Relaxed structures from a DFT study of CCHCHCHCHC adsorbed on Si-terminated Mo5Si3(110)

They can include metastable forms and reference structures, such as a clean host or a free molecule. Learned potentials proposed many of the starting structures, and made any amorphous part.

A slab (C6H4Mo30Si24), relaxed in rev-vdW-DF2 with the first 21 atoms held:
64
Lattice="10.0396 0 0 -0.743 10.012 0 0 0 22.5" pbc="T T F"
Si 9.141 0.834 6
Si 7.344 2.503 6
Si 5.547 4.172 6
Si 3.75 5.84 6
Si 1.953 7.509 6
Si 0.156 9.178 6
Mo 6.842 0.161 7.01
Mo 1.4 1.508 7.01
Mo 3.248 3.498 7.01
Mo 7.846 4.845 7.01
Mo -0.346 6.835 7.01
Mo 4.251 8.183 7.01
Si 4.121 0.834 7.129
Si 0.527 4.172 7.129
Si 6.973 7.509 7.129
Mo 8.93 2.409 8.058
Mo 5.758 2.597 8.058
Mo 5.335 5.746 8.058
Mo 2.164 5.935 8.058
Mo 1.741 9.083 8.058
Mo 8.61 9.272 8.058
Mo 5.016 0.016 9.45
Si 0.775 0.835 9.377
Si 7.462 0.826 9.395
Mo 3.242 1.66 9.432
Mo 1.415 3.356 9.432
Si 3.874 4.172 9.371
Si 7.239 4.164 9.371
Mo -0.355 5.003 9.45
Si 0.272 7.503 9.395
Si 3.617 7.527 9.371
Mo 7.855 6.684 9.477
Mo 6.085 8.328 9.477
Mo 8.93 2.434 10.698
Mo 5.774 2.593 10.72
Mo 5.351 5.762 10.703
Mo 2.159 5.95 10.72
Mo 1.766 9.085 10.698
Mo 8.585 9.246 10.739
Mo 1.439 1.55 11.717
Mo 3.239 3.488 11.721
Si 4.139 0.843 11.829
Si 0.535 4.189 11.829
Mo 7.825 4.87 11.812
Mo 4.278 8.164 11.813
Mo 6.886 0.252 11.866
Mo -0.258 6.885 11.866
Si 6.972 7.508 11.926
Si 9.218 0.903 12.717
Si 5.506 4.168 12.73
Si 3.749 5.799 12.73
Si 0.219 9.259 12.717
Si 7.375 2.563 12.819
Si 2.01 7.544 12.82
C 8.003 6.401 13.131
C 5.792 8.454 13.131
C 8.703 6.907 14.223
C 6.246 9.19 14.223
H 9.39 6.212 14.728
H 5.501 9.823 14.729
C 8.507 8.148 14.947
C 7.498 9.085 14.947
H 9.276 8.322 15.707
H 7.614 9.865 15.707

A slab (C6H4Mo30Si24), relaxed in rev-vdW-DF2 with the first 21 atoms held:
64
Lattice="10.0396 0 0 -0.743 10.012 0 0 0 22.5" pbc="T T F"
Si 9.141 0.834 6
Si 7.344 2.503 6
Si 5.547 4.172 6
Si 3.75 5.84 6
Si 1.953 7.509 6
Si 0.156 9.178 6
Mo 6.842 0.161 7.01
Mo 1.4 1.508 7.01
Mo 3.248 3.498 7.01
Mo 7.846 4.845 7.01
Mo -0.346 6.835 7.01
Mo 4.251 8.183 7.01
Si 4.121 0.834 7.129
Si 0.527 4.172 7.129
Si 6.973 7.509 7.129
Mo 8.93 2.409 8.058
Mo 5.758 2.597 8.058
Mo 5.335 5.746 8.058
Mo 2.164 5.935 8.058
Mo 1.741 9.083 8.058
Mo 8.61 9.272 8.058
Mo 5.013 0.006 9.417
Si 0.762 0.827 9.391
Si 7.473 0.831 9.402
Mo 3.245 1.648 9.414
Mo 1.41 3.352 9.418
Si 3.88 4.185 9.391
Si 7.213 4.157 9.393
Mo -0.356 4.992 9.417
Mo 7.852 6.692 9.42
Si 0.293 7.518 9.393
Si 3.629 7.504 9.402
Mo 6.085 8.333 9.421
Mo 8.959 2.444 10.763
Mo 5.727 2.58 10.778
Mo 5.366 5.759 10.78
Mo 2.131 5.903 10.763
Mo 1.756 9.116 10.778
Mo 8.599 9.241 10.78
Mo 1.497 1.544 11.72
Mo 3.22 3.399 11.72
Mo 7.871 4.938 11.726
Mo -0.436 6.803 11.726
Mo 6.869 0.172 11.814
Si 4.174 0.785 11.796
Si 0.525 4.174 11.817
Si 6.919 7.559 11.815
Mo 4.243 8.155 11.814
Si 9.289 0.898 12.751
Si 7.382 2.636 12.762
Si 5.548 4.17 12.802
Si 3.697 5.688 12.751
Si 1.823 7.461 12.762
Si 0.158 9.177 12.802
C 7.772 1.138 13.768
C 3.346 7.184 13.768
C 6.939 0.154 14.323
C 4.265 8.087 14.323
H 5.274 7.706 14.519
H 6.651 9.188 14.519
C 5.613 0.383 14.831
C 3.938 9.392 14.83
H 5.317 1.409 15.07
H 2.893 9.613 15.069

A slab (C6H4Mo30Si24), relaxed in rev-vdW-DF2 with the first 21 atoms held:
64
Lattice="10.0396 0 0 -0.743 10.012 0 0 0 22.5" pbc="T T F"
Si 9.141 0.834 6
Si 7.344 2.503 6
Si 5.547 4.172 6
Si 3.75 5.84 6
Si 1.953 7.509 6
Si 0.156 9.178 6
Mo 6.842 0.161 7.01
Mo 1.4 1.508 7.01
Mo 3.248 3.498 7.01
Mo 7.846 4.845 7.01
Mo -0.346 6.835 7.01
Mo 4.251 8.183 7.01
Si 4.121 0.834 7.129
Si 0.527 4.172 7.129
Si 6.973 7.509 7.129
Mo 8.93 2.409 8.058
Mo 5.758 2.597 8.058
Mo 5.335 5.746 8.058
Mo 2.164 5.935 8.058
Mo 1.741 9.083 8.058
Mo 8.61 9.272 8.058
Mo 5.013 0.011 9.406
Si 0.759 0.827 9.394
Si 7.464 0.829 9.432
Mo 3.242 1.654 9.402
Mo 1.412 3.353 9.424
Si 3.886 4.18 9.397
Si 7.208 4.156 9.399
Mo -0.356 4.991 9.424
Mo 7.848 6.686 9.425
Si 0.289 7.509 9.393
Si 3.624 7.498 9.374
Mo 6.09 8.341 9.428
Mo 8.948 2.432 10.764
Mo 5.733 2.575 10.798
Mo 5.361 5.765 10.781
Mo 2.154 5.912 10.765
Mo 1.748 9.108 10.764
Mo 8.577 9.241 10.782
Mo 1.516 1.558 11.719
Mo 3.23 3.444 11.739
Mo 7.881 4.925 11.735
Mo -0.418 6.794 11.73
Mo 4.207 8.143 11.726
Si 4.128 0.817 11.766
Si 0.528 4.175 11.825
Si 6.929 7.543 11.828
Mo 6.746 0.094 11.959
Si 9.344 0.898 12.739
Si 7.368 2.602 12.769
Si 5.56 4.182 12.81
Si 3.725 5.754 12.81
Si 1.857 7.461 12.756
Si 0.17 9.177 12.786
C 7.826 1.092 13.742
C 3.47 7.372 13.709
C 7.065 0.032 14.302
H 5.228 1.098 14.339
C 5.669 0.094 14.417
H 6.833 9.134 14.64
C 3.677 7.943 15.028
C 4.206 9.155 15.283
H 3.261 7.393 15.881
H 4.124 9.526 16.315
